Relaxed structures from a DFT study of gaseous HfF4(NHMe2); name: (dimethylamine)tetrafluorohafnium

They can include metastable forms and fragments. An ion may have rearranged or come apart. Learned potentials proposed many of the starting structures.

The neutral form of HfF4(NHMe2) (2 C, 4 F, 7 H, 1 Hf and 1 N atoms, singlet), relaxed in ωB97X-D3(BJ):
15
pbc="F F F"
Hf -0.753 -1.468 -0.984
F 1.067 -2.071 -1.202
F -1.362 -0.133 -2.237
F -1.681 -3.005 -1.68
F -1.488 -1.447 0.802
C -0.551 1.516 0.269
N 0.394 0.446 -0.105
C 1.286 0.086 1.014
H -1.153 1.793 -0.606
H -1.217 1.137 1.056
H -0.023 2.407 0.648
H 0.968 0.784 -0.874
H 1.823 0.967 1.403
H 2.012 -0.665 0.674
H 0.679 -0.346 1.822

The cation of HfF4(NHMe2) (2 C, 4 F, 7 H, 1 Hf and 1 N atoms, charge +1, doublet), relaxed in ωB97X-D3(BJ):
15
pbc="F F F"
Hf -2.283 -1.833 -1.943
F -1.448 -3.488 -2.302
F -1.003 -0.756 -0.913
F -2.685 -0.899 -3.534
F -3.813 -2.05 -0.858
C 0.354 1.866 1.22
N 0.774 0.623 0.645
C 2.079 0.065 0.844
H -0.141 2.475 0.445
H -0.408 1.65 1.994
H 1.202 2.398 1.669
H 0.097 0.109 0.055
H 2.811 0.678 0.281
H 2.111 -0.971 0.486
H 2.352 0.133 1.911

The anion of HfF4(NHMe2) (2 C, 4 F, 7 H, 1 Hf and 1 N atoms, charge -1, doublet), relaxed in ωB97X-D3(BJ):
15
pbc="F F F"
Hf -0.84 -1.535 -0.911
F 1.051 -2.02 -1.34
F -0.804 -0.09 -2.319
F -1.637 -3.207 -1.553
F -2.509 -0.76 -0.155
C -0.568 1.403 0.57
N 0.342 0.387 0.041
C 1.47 0.108 0.929
H -1.337 1.624 -0.182
H -1.076 0.999 1.459
H -0.034 2.334 0.847
H 0.686 0.694 -0.865
H 2.063 1.021 1.143
H 2.108 -0.655 0.464
H 1.086 -0.303 1.874

The neutral form of HfF3(NHMe2) (2 C, 3 F, 7 H, 1 Hf and 1 N atoms, doublet), relaxed in ωB97X-D3(BJ):
14
pbc="F F F"
Hf 0.933 1.716 -0.564
F 1.673 3.487 -0.412
F 2.328 0.552 -1.269
F -0.997 1.914 -0.743
C -0.327 -1.143 -0.87
N 0.232 -0.395 0.274
C -0.701 -0.344 1.412
H -1.222 -0.617 -1.231
H 0.42 -1.186 -1.676
H -0.607 -2.171 -0.585
H 1.09 -0.857 0.565
H -0.223 0.173 2.256
H -1.591 0.226 1.111
H -1.009 -1.355 1.73

The cation of HfF3(NHMe2) (2 C, 3 F, 7 H, 1 Hf and 1 N atoms, charge +1, singlet), relaxed in ωB97X-D3(BJ):
14
pbc="F F F"
Hf 0.808 1.56 -0.665
F 1.501 2.546 0.778
F 2.046 1.102 -2.005
F -0.893 2.095 -1.269
C -0.283 -1.267 -0.813
N 0.305 -0.391 0.249
C -0.649 -0.133 1.374
H -1.152 -0.759 -1.258
H 0.472 -1.463 -1.588
H -0.615 -2.221 -0.379
H 1.124 -0.866 0.631
H -0.15 0.469 2.147
H -1.525 0.409 0.985
H -0.987 -1.082 1.813

The anion of HfF3(NHMe2) (2 C, 3 F, 7 H, 1 Hf and 1 N atoms, charge -1, singlet), relaxed in ωB97X-D3(BJ):
14
pbc="F F F"
Hf 0.993 1.808 -0.488
F 1.756 3.519 -1.039
F 2.402 0.466 -0.933
F -0.909 2.218 -0.098
C -0.253 -1.22 -0.884
N 0.15 -0.393 0.254
C -0.837 -0.374 1.33
H -1.165 -0.799 -1.333
H 0.544 -1.2 -1.642
H -0.456 -2.268 -0.584
H 1.052 -0.71 0.6
H -0.455 0.249 2.152
H -1.757 0.098 0.959
H -1.066 -1.392 1.706
